Relaxed structures: Im-3m Fe(100) on I4/mmm NbPd3(001)

2 cells of Fe(100) on 1 of NbPd3(001), with [011] along [100]; the film is strained by −3.5% and −3.5% in the plane and +3.9% along its normal. The learned potential PET-MAD placed the film on the substrate, for up to three pairs of terminations. DFT then relaxed up to 6 Å on each side of the interface, with the rest of the substrate held and the rest of the film rigid, and the same atoms of each slab alone.

The interface (Fe18Nb3Pd9), relaxed in r2SCAN+rVV10:
30
Lattice="3.8963 0 0 0 3.8963 0 0 0 38.4" pbc="T T F"
Pd 1.95 0.003 7.43
Pd 0.002 1.951 7.43
Nb 0.003 0.004 9.278
Pd 1.947 1.95 9.298
Pd 1.95 0.001 11.305
Pd 0.002 1.949 11.306
Nb 1.949 1.948 13.285
Pd 0.001 3.896 13.29
Pd 0.001 1.947 15.262
Pd 1.949 3.895 15.262
Pd 1.948 1.945 17.337
Nb 0 3.894 17.279
Fe 0 1.945 19.101
Fe 1.948 3.893 19.101
Fe 1.948 1.944 20.63
Fe 0 3.892 20.591
Fe 0 1.943 22.109
Fe 1.948 3.891 22.109
Fe 1.948 1.943 23.605
Fe 0 3.891 23.604
Fe 0 1.942 25.094
Fe 1.948 3.891 25.094
Fe 1.948 1.942 26.577
Fe 0 3.891 26.577
Fe 0 1.942 28.059
Fe 1.948 3.891 28.059
Fe 1.948 1.942 29.541
Fe 0 3.891 29.541
Fe 0 1.942 31.024
Fe 1.948 3.891 31.024

The strained slab of Im-3m Fe(100) alone (Fe18), relaxed in r2SCAN+rVV10:
18
Lattice="3.8963 0 0 0 3.8963 0 0 0 25.6" pbc="T T F"
Fe 0.004 1.937 6.854
Fe 1.952 3.885 6.854
Fe 1.952 1.938 8.321
Fe 0.004 3.886 8.321
Fe 0.004 1.938 9.819
Fe 1.952 3.886 9.819
Fe 1.952 1.938 11.316
Fe 0.004 3.886 11.316
Fe 0.004 1.938 12.8
Fe 1.952 3.886 12.8
Fe 1.952 1.938 14.282
Fe 0.004 3.886 14.282
Fe 0.004 1.938 15.765
Fe 1.952 3.886 15.765
Fe 1.952 1.938 17.247
Fe 0.004 3.886 17.247
Fe 0.004 1.938 18.73
Fe 1.952 3.886 18.73
